Relaxed point defects in Ti7N8 (Cmmm)

Each is one defect in a periodic cell, named by the atoms that it adds and removes. Nearby atoms may have rearranged, and its site needn't be the most stable one. Unless it was free, the lattice is the bulk crystal's, which may come from another functional.

One interstitial He atom (HeN16Ti14), relaxed in r2SCAN with the lattice free:
31
Lattice="0 0 5.9585 0 8.3927 -5.9585 -6.0324 12.5891 -8.9378" pbc="T T T"
N -4.578 16.776 -10.447
N -3.017 14.68 -8.961
Ti -4.579 10.615 -7.477
N -4.299 12.58 -7.479
Ti -4.579 14.545 -7.477
N -4.578 16.776 -7.474
N -3.015 10.483 -5.981
Ti -2.961 12.58 -5.981
N -3.015 14.677 -5.981
Ti -1.453 6.419 -4.498
N -1.734 8.384 -4.499
Ti -1.453 10.349 -4.498
Ti -4.579 10.615 -4.486
N -4.299 12.58 -4.484
Ti -4.579 14.545 -4.486
N 0 6.245 -3.002
Ti -3.071 8.384 -3.002
He 0 8.384 -3.002
N -3.017 10.48 -3.002
Ti -2.952 12.58 -3.002
N -1.454 4.187 -1.509
Ti -1.453 6.419 -1.507
N -1.734 8.384 -1.505
Ti -1.453 10.349 -1.507
N 0 2.079 -0.023
Ti 0 4.187 -0.023
N 0 6.296 -0.023
Ti -3.08 8.384 -0.023
N -1.454 4.187 1.463
N 0 2.129 2.956
Ti 0 4.187 2.956
